Relaxed structures from a DFT study of Cl on Se's site in free-standing monolayer InSe

They can include metastable forms and reference structures, such as a clean host or a free molecule. Learned potentials proposed many of the starting structures, and made any amorphous part.

A slab (ClIn72Se71, net moment 1 μB), relaxed in HSE06:
144
Lattice="24.2335 0 0 -12.1167 20.9868 0 0 0 21" pbc="T T F"
Se 20.111 2.282 7.69
Se -2.014 5.937 7.689
Se 8.066 2.334 7.847
Se 12.101 2.332 7.831
Se 16.126 2.331 7.813
Se -0.059 2.374 7.845
Se 10.089 5.835 7.843
Se 14.125 5.835 7.821
Se 18.17 5.838 7.803
Se 0.008 9.347 7.839
Se 12.11 9.336 7.839
Se 16.149 9.342 7.822
Se -4.049 9.362 7.816
Se -6.063 12.845 7.834
Se -2.018 12.84 7.837
Se 2.025 12.831 7.847
Se 14.131 12.837 7.845
Se -8.082 16.338 7.849
Se -4.04 16.332 7.847
Se 0.001 16.326 7.844
Se 4.041 16.321 7.845
Se -2.024 19.824 7.846
Se 2.012 19.818 7.834
Se 6.05 19.81 7.835
Se 4.019 2.337 7.89
Se 2.017 5.819 7.887
Se 6.052 5.836 7.857
Se 4.038 9.321 7.862
Se 8.074 9.333 7.853
Se 6.061 12.828 7.86
Se 10.095 12.833 7.853
Se 8.088 16.333 7.861
Se 12.112 16.332 7.857
Se -10.108 19.844 7.891
Se -6.062 19.827 7.856
Se 10.111 19.836 7.882
In 18.175 3.489 9.033
In 22.043 3.603 8.974
In -4.026 7.006 9.035
In 4.048 0 9.127
In 8.08 0.004 9.105
In 12.117 0.004 9.091
In 16.148 0.007 9.079
In 20.172 0.032 9.07
In -0.012 0.073 9.099
In 1.958 3.479 9.1
In 6.061 3.508 9.11
In 10.093 3.501 9.093
In 14.124 3.504 9.078
In -0.036 7.006 9.073
In 4.039 6.996 9.126
In 8.077 7.001 9.105
In 12.117 7.001 9.088
In 16.154 7.001 9.064
In -6.067 10.507 9.081
In -2.026 10.504 9.083
In 2.019 10.502 9.105
In 6.057 10.495 9.112
In 10.096 10.498 9.102
In 14.135 10.498 9.089
In -8.079 14 9.096
In -4.039 13.996 9.094
In 0.002 13.995 9.098
In 4.038 13.996 9.107
In 8.08 13.998 9.111
In 12.115 13.996 9.106
In -6.057 17.492 9.106
In -2.017 17.492 9.099
In 2.021 17.492 9.096
In 6.054 17.491 9.102
In 10.101 17.497 9.122
In 14.132 17.489 9.11
In -1.986 3.477 11.802
In 18.193 3.497 11.836
In -4.023 6.985 11.838
In 8.098 -0.002 11.905
In 12.13 0.004 11.891
In 16.161 0.013 11.879
In 20.195 0.048 11.872
In 2.126 3.503 11.904
In 6.111 3.506 11.907
In 10.117 3.501 11.892
In 14.141 3.503 11.876
In -0.039 6.975 11.876
In 4.04 6.991 11.926
In 8.083 7.003 11.905
In 12.122 7.001 11.887
In 16.156 7 11.862
In -6.057 10.493 11.88
In -2.023 10.489 11.882
In 2.016 10.491 11.902
In 6.057 10.494 11.912
In 10.098 10.497 11.902
In 14.138 10.493 11.888
In -8.068 13.98 11.895
In -4.032 13.985 11.894
In 0.004 13.99 11.897
In 4.039 13.996 11.906
In 8.081 14.001 11.911
In 12.117 13.99 11.905
In -10.076 17.448 11.906
In -6.043 17.48 11.905
In -2.008 17.487 11.898
In 2.026 17.493 11.896
In 6.061 17.499 11.899
In 10.106 17.5 11.923
In -12.068 20.905 11.904
In -8.041 20.971 11.923
Se 12.131 2.336 13.144
Se 16.164 2.346 13.117
Se 20.194 2.361 13.123
Se -2.041 5.814 13.124
Se 10.106 5.833 13.147
Se 14.144 5.835 13.13
Se 18.183 5.83 13.086
Se -4.043 9.318 13.118
Se -0.005 9.31 13.133
Se 12.119 9.33 13.146
Se 16.157 9.324 13.132
Se -6.052 12.819 13.147
Se -2.014 12.818 13.146
Se 14.14 12.823 13.148
Se 2.032 19.827 13.143
Se 6.073 19.84 13.13
Se 4.107 2.327 13.171
Se 8.111 2.33 13.162
Se 1.989 5.809 13.157
Se 6.068 5.831 13.17
Se 4.034 9.325 13.167
Se 8.08 9.332 13.161
Se 2.021 12.824 13.157
Se 6.06 12.83 13.159
Se 10.099 12.827 13.161
Se -8.057 16.305 13.163
Se -4.025 16.315 13.154
Se 0.01 16.322 13.151
Se 4.044 16.33 13.155
Se 8.082 16.338 13.164
Se 12.123 16.321 13.169
Se -10.059 19.774 13.168
Se -6.028 19.809 13.172
Se -2.001 19.819 13.152
Se 10.103 19.867 13.155
Cl 0.465 2.07 13.311

A slab (ClIn72Se71, charge -1), relaxed in HSE06:
144
Lattice="24.2335 0 0 -12.1167 20.9868 0 0 0 21" pbc="T T F"
Se 0 2.332 7.806
Se 4.081 2.317 7.815
Se 20.153 2.317 7.814
Se -2.027 5.873 7.817
Se 2.027 5.873 7.816
Se -10.064 19.793 7.816
Se 10.064 19.793 7.817
Se 8.089 2.332 7.87
Se 12.117 2.331 7.876
Se 16.144 2.332 7.87
Se 6.067 5.835 7.869
Se 10.101 5.831 7.878
Se 14.133 5.831 7.877
Se 18.167 5.835 7.869
Se -4.044 9.338 7.871
Se 4.044 9.338 7.871
Se 8.081 9.331 7.878
Se 12.117 9.328 7.881
Se 16.153 9.331 7.878
Se 0 9.351 7.857
Se -6.057 12.826 7.877
Se -2.02 12.833 7.871
Se 2.02 12.833 7.871
Se 6.057 12.826 7.877
Se 10.096 12.822 7.878
Se 14.137 12.822 7.878
Se -8.072 16.314 7.87
Se -4.033 16.319 7.871
Se 0 16.323 7.872
Se 4.033 16.319 7.871
Se 8.072 16.314 7.871
Se 12.117 16.313 7.87
Se -6.038 19.809 7.856
Se -2.013 19.818 7.87
Se 2.013 19.818 7.87
Se 6.038 19.809 7.855
In 2.045 3.512 8.982
In 22.189 3.512 8.982
In 12.117 20.958 8.985
In 12.117 -0.001 9.129
In 6.073 3.501 9.112
In 10.103 3.501 9.132
In 14.13 3.5 9.132
In 18.161 3.5 9.111
In 0.001 7.015 9.08
In 4.048 7.007 9.113
In 8.086 7.001 9.129
In 12.117 6.998 9.135
In 16.147 7.001 9.129
In 20.185 7.007 9.113
In -6.063 10.498 9.132
In -2.022 10.504 9.121
In 2.022 10.504 9.121
In 6.064 10.498 9.132
In 10.099 10.493 9.135
In 14.135 10.493 9.135
In -8.077 13.985 9.132
In -4.038 13.992 9.13
In 0 13.994 9.128
In 4.038 13.992 9.13
In 8.077 13.985 9.132
In 12.117 13.982 9.129
In -6.051 17.482 9.12
In -2.017 17.488 9.127
In 2.017 17.488 9.127
In 6.051 17.482 9.12
In 10.093 17.476 9.114
In 14.141 17.476 9.113
In -8.062 20.978 9.078
In -4.028 20.984 9.12
In 4.029 20.984 9.12
In 8.061 20.978 9.078
In 2.174 3.587 11.788
In 22.06 3.587 11.788
In 12.117 20.809 11.791
In 12.117 -0.001 11.932
In 6.082 3.498 11.921
In 10.103 3.499 11.936
In 14.131 3.499 11.936
In 18.152 3.498 11.921
In -4.05 7.016 11.922
In 0 7.004 11.883
In 4.051 7.016 11.922
In 8.085 7 11.933
In 12.117 6.998 11.939
In 16.148 7 11.932
In -6.061 10.498 11.936
In -2.02 10.499 11.924
In 2.02 10.499 11.924
In 6.062 10.498 11.936
In 10.099 10.493 11.939
In 14.135 10.493 11.939
In -8.076 13.986 11.936
In -4.038 13.992 11.933
In 0 13.994 11.931
In 4.038 13.992 11.933
In 8.076 13.986 11.936
In 12.117 13.983 11.933
In -10.086 17.469 11.922
In -6.054 17.486 11.924
In -2.017 17.488 11.93
In 2.018 17.488 11.93
In 6.054 17.486 11.924
In 10.086 17.469 11.923
In -8.07 20.983 11.882
In -4.034 20.984 11.923
In 4.034 20.985 11.923
In 8.072 20.983 11.882
Cl 0 2.332 12.816
Se 4.02 2.328 13.154
Se 8.078 2.326 13.185
Se 12.117 2.329 13.191
Se 16.156 2.327 13.185
Se 20.214 2.328 13.153
Se -2.006 5.815 13.155
Se 2.007 5.815 13.154
Se 6.054 5.827 13.174
Se 10.097 5.829 13.191
Se 14.137 5.829 13.191
Se 18.18 5.827 13.174
Se -4.034 9.331 13.186
Se 0 9.312 13.166
Se 4.035 9.331 13.186
Se 8.077 9.327 13.191
Se 12.117 9.328 13.194
Se 16.157 9.327 13.191
Se -6.055 12.827 13.191
Se -2.017 12.824 13.185
Se 2.018 12.824 13.185
Se 6.056 12.827 13.191
Se 10.097 12.826 13.191
Se 14.137 12.826 13.191
Se -8.072 16.325 13.186
Se -4.039 16.326 13.185
Se 0 16.324 13.186
Se 4.039 16.326 13.185
Se 8.073 16.325 13.186
Se 12.117 16.328 13.176
Se -10.103 19.839 13.154
Se -6.072 19.829 13.166
Se -2.021 19.82 13.184
Se 2.022 19.82 13.184
Se 6.073 19.829 13.165
Se 10.104 19.839 13.155

A slab (ClIn72Se71, charge +1), relaxed in rev-vdW-DF2:
144
Lattice="24.2958 0 0 -12.1479 21.0408 0 0 0 21" pbc="T T F"
Se 0.001 2.338 7.761
Se 4.089 2.327 7.781
Se 8.109 2.338 7.836
Se 12.149 2.338 7.844
Se 16.188 2.338 7.837
Se 20.208 2.327 7.783
Se 6.082 5.849 7.837
Se 10.127 5.846 7.845
Se 14.17 5.846 7.845
Se 18.215 5.849 7.839
Se -2.035 5.884 7.782
Se 2.034 5.885 7.78
Se -4.054 9.36 7.836
Se 0 9.369 7.823
Se 4.055 9.361 7.835
Se 8.101 9.354 7.845
Se 12.148 9.351 7.849
Se 16.195 9.353 7.845
Se -6.074 12.858 7.844
Se -2.025 12.864 7.837
Se 2.026 12.864 7.837
Se 6.075 12.859 7.844
Se 10.123 12.855 7.845
Se 14.173 12.855 7.845
Se -8.094 16.356 7.836
Se -4.045 16.362 7.838
Se 0 16.366 7.839
Se 4.046 16.363 7.837
Se 8.094 16.357 7.837
Se 12.148 16.356 7.838
Se -10.095 19.844 7.784
Se 10.093 19.844 7.784
Se -6.059 19.863 7.823
Se -2.02 19.87 7.838
Se 2.021 19.87 7.838
Se 6.06 19.864 7.826
In 2.052 3.522 8.967
In 22.247 3.521 8.969
In 12.145 21.013 8.97
In 8.108 -0.002 9.123
In 12.148 0 9.133
In 16.187 -0.002 9.125
In 6.093 3.512 9.117
In 10.13 3.511 9.135
In 14.166 3.511 9.136
In 18.203 3.512 9.117
In -0.001 7.03 9.084
In 4.063 7.028 9.115
In 8.109 7.02 9.134
In 12.148 7.016 9.14
In 16.186 7.02 9.135
In 20.233 7.029 9.118
In -2.028 10.531 9.123
In 2.028 10.53 9.123
In 6.081 10.525 9.135
In 10.126 10.519 9.139
In 14.17 10.519 9.14
In 18.216 10.524 9.135
In -4.049 14.028 9.133
In 0 14.03 9.13
In 4.049 14.028 9.133
In 8.099 14.02 9.135
In 12.148 14.014 9.135
In 16.198 14.02 9.135
In -6.067 17.527 9.123
In -2.022 17.533 9.131
In 2.023 17.533 9.131
In 6.067 17.526 9.125
In 10.118 17.514 9.118
In 14.178 17.515 9.117
In -8.085 21.032 9.085
In 8.083 21.034 9.087
In 2.21 3.614 11.767
In 22.082 3.617 11.768
In 12.15 20.824 11.769
In 12.148 0 11.941
In 6.093 3.511 11.929
In 10.128 3.51 11.943
In 14.168 3.511 11.944
In 18.201 3.511 11.929
In 0.001 7.023 11.89
In 4.063 7.029 11.927
In 8.107 7.018 11.942
In 12.148 7.015 11.948
In 16.188 7.019 11.943
In 20.233 7.031 11.93
In -2.024 10.527 11.93
In 2.025 10.526 11.93
In 6.079 10.523 11.943
In 10.125 10.519 11.948
In 14.171 10.519 11.948
In 18.217 10.523 11.943
In -4.048 14.028 11.94
In 0 14.029 11.938
In 4.049 14.028 11.94
In 8.1 14.022 11.943
In 12.148 14.016 11.942
In 16.197 14.021 11.943
In -6.068 17.531 11.93
In -2.023 17.534 11.938
In 2.024 17.533 11.938
In 6.069 17.531 11.931
In 10.118 17.515 11.93
In 14.18 17.512 11.93
In -8.088 21.036 11.89
In -4.044 21.039 11.93
In 4.045 21.038 11.931
In 8.093 21.036 11.893
Cl 0.004 2.338 12.759
Se 4.018 2.335 13.196
Se 8.091 2.335 13.227
Se 12.148 2.337 13.234
Se 16.205 2.335 13.228
Se 20.279 2.336 13.198
Se -2.006 5.82 13.197
Se 2.007 5.819 13.196
Se 6.068 5.842 13.221
Se 10.121 5.844 13.237
Se 14.174 5.844 13.238
Se 18.228 5.842 13.222
Se -4.042 9.349 13.228
Se 0 9.333 13.209
Se 4.043 9.347 13.226
Se 8.097 9.35 13.237
Se 12.148 9.351 13.239
Se 16.199 9.351 13.238
Se -6.072 12.859 13.234
Se -2.023 12.855 13.229
Se 2.024 12.854 13.228
Se 6.073 12.859 13.234
Se 10.123 12.86 13.237
Se 14.173 12.86 13.237
Se -8.098 16.372 13.228
Se -4.051 16.368 13.229
Se 0 16.365 13.23
Se 4.052 16.368 13.229
Se 8.1 16.373 13.227
Se 12.148 16.37 13.222
Se -10.135 19.899 13.197
Se -6.089 19.881 13.21
Se -2.028 19.873 13.229
Se 2.029 19.873 13.229
Se 6.091 19.881 13.21
Se 10.138 19.9 13.199

A slab (ClIn72Se71, net moment 1 μB), relaxed in rev-vdW-DF2:
144
Lattice="24.2958 0 0 -12.1479 21.0408 0 0 0 21" pbc="T T F"
Se 0.001 2.339 7.765
Se 4.09 2.325 7.786
Se 8.109 2.338 7.835
Se 12.148 2.337 7.841
Se 16.187 2.337 7.835
Se 20.206 2.325 7.786
Se 6.082 5.849 7.836
Se 10.127 5.845 7.842
Se 14.17 5.846 7.842
Se 18.214 5.85 7.837
Se -2.034 5.886 7.786
Se 2.034 5.886 7.786
Se -4.054 9.361 7.835
Se 0 9.371 7.823
Se 4.054 9.361 7.834
Se 8.101 9.354 7.841
Se 12.148 9.352 7.844
Se 16.195 9.354 7.842
Se -6.073 12.859 7.841
Se -2.025 12.864 7.835
Se 2.025 12.864 7.835
Se 6.074 12.859 7.841
Se 10.123 12.855 7.841
Se 14.174 12.855 7.842
Se -8.092 16.356 7.835
Se -4.044 16.362 7.836
Se 0 16.365 7.837
Se 4.045 16.362 7.835
Se 8.093 16.357 7.835
Se 12.148 16.356 7.836
Se -10.093 19.843 7.787
Se 10.091 19.843 7.786
Se -6.057 19.863 7.823
Se -2.019 19.87 7.836
Se 2.019 19.87 7.836
Se 6.057 19.862 7.824
In 2.05 3.522 8.976
In 22.248 3.521 8.976
In 12.145 21.014 8.976
In 12.148 -0.001 9.13
In 6.093 3.511 9.117
In 10.13 3.51 9.132
In 14.166 3.51 9.133
In 18.202 3.512 9.117
In -0.001 7.033 9.086
In 4.063 7.028 9.115
In 8.109 7.019 9.13
In 12.148 7.016 9.135
In 16.187 7.02 9.131
In 20.233 7.029 9.118
In -2.028 10.531 9.122
In 2.028 10.531 9.122
In 6.08 10.525 9.131
In 10.126 10.519 9.135
In 14.171 10.519 9.135
In 18.216 10.525 9.132
In -4.048 14.028 9.13
In 0 14.03 9.128
In 4.049 14.028 9.13
In 8.098 14.02 9.132
In 12.148 14.015 9.131
In 16.198 14.02 9.132
In -6.067 17.527 9.122
In -2.022 17.533 9.128
In 2.022 17.533 9.128
In 6.067 17.526 9.122
In 10.118 17.515 9.117
In 14.179 17.515 9.116
In -8.083 21.031 9.087
In -4.04 21.039 9.122
In 4.038 21.039 9.123
In 8.081 21.032 9.087
In 2.196 3.606 11.783
In 22.096 3.608 11.782
In 12.15 20.84 11.783
In 12.148 -0.001 11.939
In 6.095 3.51 11.931
In 10.128 3.509 11.942
In 14.168 3.509 11.942
In 18.199 3.51 11.931
In 0.001 7.025 11.894
In 4.063 7.03 11.929
In 8.107 7.018 11.939
In 12.148 7.016 11.944
In 16.188 7.019 11.94
In 20.233 7.033 11.932
In -2.024 10.527 11.93
In 2.025 10.527 11.93
In 6.079 10.523 11.941
In 10.125 10.519 11.944
In 14.171 10.52 11.944
In 18.217 10.524 11.941
In -4.048 14.028 11.939
In 0 14.029 11.936
In 4.049 14.028 11.938
In 8.099 14.022 11.941
In 12.148 14.017 11.939
In 16.198 14.022 11.941
In -6.068 17.531 11.93
In -2.022 17.533 11.937
In 2.023 17.533 11.937
In 6.069 17.531 11.93
In 10.116 17.514 11.931
In 14.182 17.512 11.93
In -8.087 21.036 11.894
In -4.044 21.038 11.93
In 4.045 21.038 11.931
In 8.091 21.035 11.895
Cl 0.003 2.337 12.805
Se 4.024 2.334 13.199
Se 8.096 2.334 13.227
Se 12.148 2.336 13.232
Se 16.2 2.333 13.228
Se 20.272 2.334 13.199
Se -2.008 5.826 13.199
Se 2.009 5.826 13.198
Se 6.071 5.843 13.22
Se 10.123 5.844 13.234
Se 14.173 5.844 13.234
Se 18.225 5.843 13.221
Se 0.001 9.337 13.211
Se -4.043 9.353 13.228
Se 4.044 9.351 13.226
Se 8.098 9.351 13.233
Se 12.148 9.352 13.235
Se 16.198 9.352 13.234
Se -6.071 12.86 13.232
Se -2.023 12.857 13.227
Se 2.024 12.856 13.227
Se 6.072 12.86 13.231
Se 10.123 12.859 13.233
Se 14.173 12.859 13.233
Se -8.095 16.37 13.227
Se -4.05 16.368 13.227
Se 0 16.365 13.228
Se 4.051 16.367 13.227
Se 8.097 16.37 13.227
Se 12.149 16.368 13.22
Se -10.131 19.895 13.198
Se -6.086 19.879 13.212
Se -2.027 19.872 13.227
Se 2.027 19.872 13.227
Se 6.087 19.879 13.211
Se 10.133 19.896 13.199

A slab (ClIn72Se71, charge -1), relaxed in rev-vdW-DF2:
144
Lattice="24.2958 0 0 -12.1479 21.0408 0 0 0 21" pbc="T T F"
Se 12.14 2.334 7.446
Se 16.18 2.327 7.429
Se 20.217 2.295 7.358
Se 18.24 5.837 7.449
Se -1.999 5.862 7.399
Se 6.066 12.853 7.447
Se 4.016 16.342 7.44
Se 8.08 16.356 7.429
Se 12.15 16.385 7.45
Se 6.035 19.849 7.419
Se -10.096 19.886 7.401
Se 1.988 19.855 7.439
Se 10.071 19.868 7.36
Se 0.015 2.347 7.473
Se 8.089 2.341 7.467
Se 14.188 5.849 7.451
Se 6.093 5.856 7.461
Se 10.14 5.853 7.459
Se -4.046 9.336 7.49
Se 0.007 9.334 7.476
Se 4.048 9.342 7.468
Se 8.114 9.362 7.459
Se 12.167 9.363 7.462
Se 16.212 9.354 7.476
Se -2.038 12.845 7.477
Se 2.008 12.836 7.474
Se -6.082 12.854 7.497
Se 10.135 12.87 7.451
Se 14.182 12.87 7.477
Se -0.028 16.349 7.466
Se -8.111 16.376 7.49
Se -4.068 16.36 7.477
Se -6.086 19.886 7.476
Se -2.053 19.869 7.473
Se 3.992 2.386 7.604
Se 2.038 5.771 7.604
In 10.124 3.509 8.741
In 14.175 3.502 8.728
In 18.248 3.469 8.695
In -4.002 6.968 8.747
In 8.115 7.023 8.749
In 12.17 7.02 8.744
In 16.226 7.001 8.745
In 6.076 10.52 8.742
In 10.14 10.537 8.744
In 4.038 14.014 8.742
In 8.095 14.032 8.729
In 12.152 14.059 8.745
In 2.004 17.522 8.738
In 6.05 17.522 8.712
In -10.139 17.598 8.748
In 10.103 17.576 8.696
In -0.017 21.038 8.741
In 4.027 21.026 8.712
In 8.081 21.032 8.695
In 8.077 0.008 8.77
In 6.085 3.531 8.777
In 22.216 3.508 8.752
In -0.023 6.992 8.776
In 4.075 7.011 8.777
In -6.059 10.51 8.781
In -2.017 10.502 8.767
In 2.021 10.497 8.77
In 14.19 10.53 8.761
In -8.1 14.046 8.782
In -4.054 14.024 8.773
In -0.014 14.012 8.761
In -6.086 17.549 8.767
In -2.044 17.529 8.761
In -8.128 21.032 8.777
In 12.121 20.995 8.752
In 1.908 3.44 8.944
In 10.158 3.512 11.547
In 14.193 3.5 11.533
In 18.265 3.465 11.503
In 12.187 7.024 11.549
In 6.096 10.547 11.548
In 10.153 10.549 11.55
In 4.034 14.009 11.548
In 8.103 14.049 11.534
In 2 17.52 11.545
In 6.044 17.511 11.518
In 10.109 17.592 11.505
In -0.023 21.037 11.547
In 4.014 21.026 11.518
In 8.033 21.004 11.518
In 3.991 0.037 11.583
In 8.065 0.011 11.578
In 24.003 0.423 11.566
In 22.49 3.042 11.566
In 6.16 3.548 11.572
In -3.93 6.856 11.557
In 0.002 6.944 11.582
In 8.141 7.038 11.555
In 16.247 6.998 11.55
In 4.127 7.067 11.572
In -6.038 10.485 11.588
In -2.017 10.485 11.573
In 2.018 10.486 11.579
In 14.201 10.536 11.568
In -4.058 14.022 11.579
In -0.019 14.007 11.568
In -8.111 14.076 11.588
In 12.159 14.078 11.551
In -2.051 17.527 11.567
In -6.1 17.558 11.573
In -10.199 17.716 11.558
In 2.101 3.55 11.799
Se 12.172 2.335 12.834
Se 16.209 2.321 12.802
Se 20.217 2.271 12.834
Se -1.928 5.558 12.774
Se 14.205 5.838 12.829
Se 18.259 5.794 12.817
Se 10.164 5.855 12.835
Se -4.013 9.249 12.831
Se 8.128 9.381 12.836
Se 12.168 9.363 12.842
Se 2.013 12.841 12.846
Se 6.084 12.88 12.835
Se 10.134 12.89 12.83
Se 4.024 16.347 12.828
Se -8.169 16.448 12.831
Se -0.021 16.353 12.845
Se 8.09 16.384 12.803
Se 12.123 16.423 12.818
Se 6.011 19.836 12.811
Se -2.046 19.871 12.846
Se 1.996 19.859 12.827
Se 10.051 19.881 12.833
Se -10.322 20.099 12.774
Se 8.16 2.349 12.867
Se 4.203 2.355 12.896
Se 6.139 5.882 12.874
Se 2.116 5.969 12.895
Se -0.005 9.308 12.865
Se 16.211 9.334 12.856
Se 4.09 9.398 12.867
Se -2.038 12.834 12.861
Se -6.084 12.852 12.858
Se 14.165 12.879 12.856
Se -4.077 16.366 12.86
Se -6.114 19.889 12.865
Cl 0.639 2.706 13.642
